Relaxed structures: Fm-3m Ag(111) on Fm-3m BaF2(111)

9 cells of Ag(111) on 4 of BaF2(111), with [01-1] along [10-1]; the film is strained by +0.5% and +0.5% in the plane and −0.2% along its normal. The learned potential PET-MAD placed the film on the substrate, for up to three pairs of terminations. DFT then relaxed up to 6 Å on each side of the interface, with the rest of the substrate held and the rest of the film rigid, and the same atoms of each slab alone.

The interface (Ag45Ba24F48), relaxed in r2SCAN+rVV10:
117
Lattice="8.7048 0 0 -4.3524 7.5386 0 0 0 44.8" pbc="T T F"
F -2.176 3.768 6.715
F 2.177 3.768 6.715
F -4.352 7.537 6.715
F 0.001 7.537 6.715
Ba 2.173 1.251 7.54
Ba 6.526 1.251 7.54
Ba -0.003 5.02 7.54
Ba 4.349 5.02 7.54
F -0.001 2.509 8.448
F 4.352 2.509 8.448
F -2.177 6.278 8.448
F 2.175 6.278 8.448
F 2.177 1.258 10.184
F 6.529 1.258 10.184
F 0.001 5.028 10.184
F 4.353 5.028 10.184
Ba -0.005 2.512 11.094
Ba 4.348 2.512 11.094
Ba -2.181 6.282 11.094
Ba 2.172 6.282 11.094
F 0 0 11.995
F 4.352 0 11.995
F -2.176 3.769 11.995
F 2.176 3.769 11.995
F 0 2.513 13.772
F 4.352 2.513 13.772
F -2.176 6.282 13.772
F 2.176 6.282 13.772
Ba 0 0 14.66
Ba 4.352 0 14.66
Ba -2.176 3.769 14.66
Ba 2.176 3.769 14.66
F 2.176 1.256 15.549
F 6.529 1.256 15.549
F 0 5.026 15.549
F 4.352 5.026 15.549
F 0 0 17.326
F 4.352 0 17.326
F -2.176 3.769 17.326
F 2.176 3.769 17.326
Ba 2.176 1.256 18.214
Ba 6.529 1.256 18.214
Ba 0 5.026 18.214
Ba 4.352 5.026 18.214
F 0 2.513 19.102
F 4.352 2.513 19.102
F -2.176 6.282 19.102
F 2.176 6.282 19.102
F 2.176 1.256 20.879
F 6.529 1.256 20.879
F 0 5.026 20.879
F 4.352 5.026 20.879
Ba -0.002 2.511 21.771
Ba 4.355 2.51 21.773
Ba -2.176 6.282 21.779
Ba 2.176 6.285 21.773
F 0.003 0 22.685
F -2.175 3.772 22.684
F 2.177 3.77 22.664
F -0.002 7.537 22.686
F -0.007 2.507 24.416
F 4.365 2.508 24.417
F -2.176 6.285 24.436
F 2.18 6.296 24.418
Ba 0 0.005 25.334
Ba 4.355 0 25.338
Ba -2.171 3.768 25.332
Ba 2.178 3.771 25.294
F 2.184 1.288 26.136
F 0.029 5.012 26.138
F 4.335 5.011 26.13
F 6.524 1.261 26.153
Ag 3.886 4.631 28.642
Ag -0.474 2.109 28.739
Ag 2.427 2.095 28.661
Ag 5.332 2.11 28.717
Ag 0.963 4.632 28.687
Ag 2.425 7.14 28.729
Ag -1.923 4.628 28.804
Ag -3.371 7.132 28.79
Ag -0.476 7.135 28.822
Ag 0.981 2.959 31.04
Ag 3.865 2.961 31.018
Ag 2.426 5.46 31.033
Ag 5.332 0.45 31.083
Ag 8.222 0.442 31.075
Ag 2.419 0.459 31.091
Ag 6.773 2.947 31.077
Ag -0.469 5.461 31.1
Ag 5.31 5.46 31.082
Ag 0.991 1.269 33.389
Ag 3.893 1.269 33.389
Ag 6.794 1.269 33.389
Ag -0.46 3.782 33.389
Ag 2.442 3.782 33.389
Ag 5.343 3.782 33.389
Ag -1.911 6.295 33.389
Ag 0.991 6.295 33.389
Ag 3.893 6.295 33.389
Ag -0.456 2.106 35.731
Ag 2.446 2.106 35.731
Ag 5.347 2.106 35.731
Ag -1.907 4.619 35.731
Ag 0.995 4.619 35.731
Ag 3.897 4.619 35.731
Ag -3.357 7.132 35.731
Ag -0.456 7.132 35.731
Ag 2.446 7.132 35.731
Ag 2.443 0.432 38.082
Ag 5.345 0.432 38.082
Ag 8.247 0.432 38.082
Ag 0.993 2.945 38.082
Ag 3.894 2.945 38.082
Ag 6.796 2.945 38.082
Ag -0.458 5.458 38.082
Ag 2.443 5.458 38.082
Ag 5.345 5.458 38.082

The strained slab of Fm-3m Ag(111) alone (Ag45), relaxed in r2SCAN+rVV10:
45
Lattice="8.7048 0 0 -4.3524 7.5386 0 0 0 22.4" pbc="T T F"
Ag -0.469 2.12 6.512
Ag 2.432 2.123 6.511
Ag 5.335 2.122 6.511
Ag -1.921 4.632 6.512
Ag 0.982 4.634 6.51
Ag 3.881 4.635 6.51
Ag -3.372 7.147 6.511
Ag -0.471 7.146 6.511
Ag 2.433 7.148 6.511
Ag 2.431 0.45 8.863
Ag 5.334 0.448 8.861
Ag 8.235 0.448 8.862
Ag 0.982 2.961 8.86
Ag 3.882 2.961 8.861
Ag 6.785 2.958 8.863
Ag -0.469 5.472 8.864
Ag 2.433 5.472 8.86
Ag 5.332 5.472 8.862
Ag 0.979 1.286 11.197
Ag 3.881 1.286 11.197
Ag 6.782 1.286 11.197
Ag -0.472 3.798 11.197
Ag 2.43 3.798 11.197
Ag 5.332 3.798 11.197
Ag -1.923 6.311 11.197
Ag 0.979 6.311 11.197
Ag 3.881 6.311 11.197
Ag -0.468 2.122 13.54
Ag 2.434 2.122 13.54
Ag 5.335 2.122 13.54
Ag -1.919 4.635 13.54
Ag 0.983 4.635 13.54
Ag 3.885 4.635 13.54
Ag -3.37 7.148 13.54
Ag -0.468 7.148 13.54
Ag 2.434 7.148 13.54
Ag 2.431 0.449 15.89
Ag 5.333 0.449 15.89
Ag 8.235 0.449 15.89
Ag 0.981 2.961 15.89
Ag 3.882 2.961 15.89
Ag 6.784 2.961 15.89
Ag -0.47 5.474 15.89
Ag 2.431 5.474 15.89
Ag 5.333 5.474 15.89
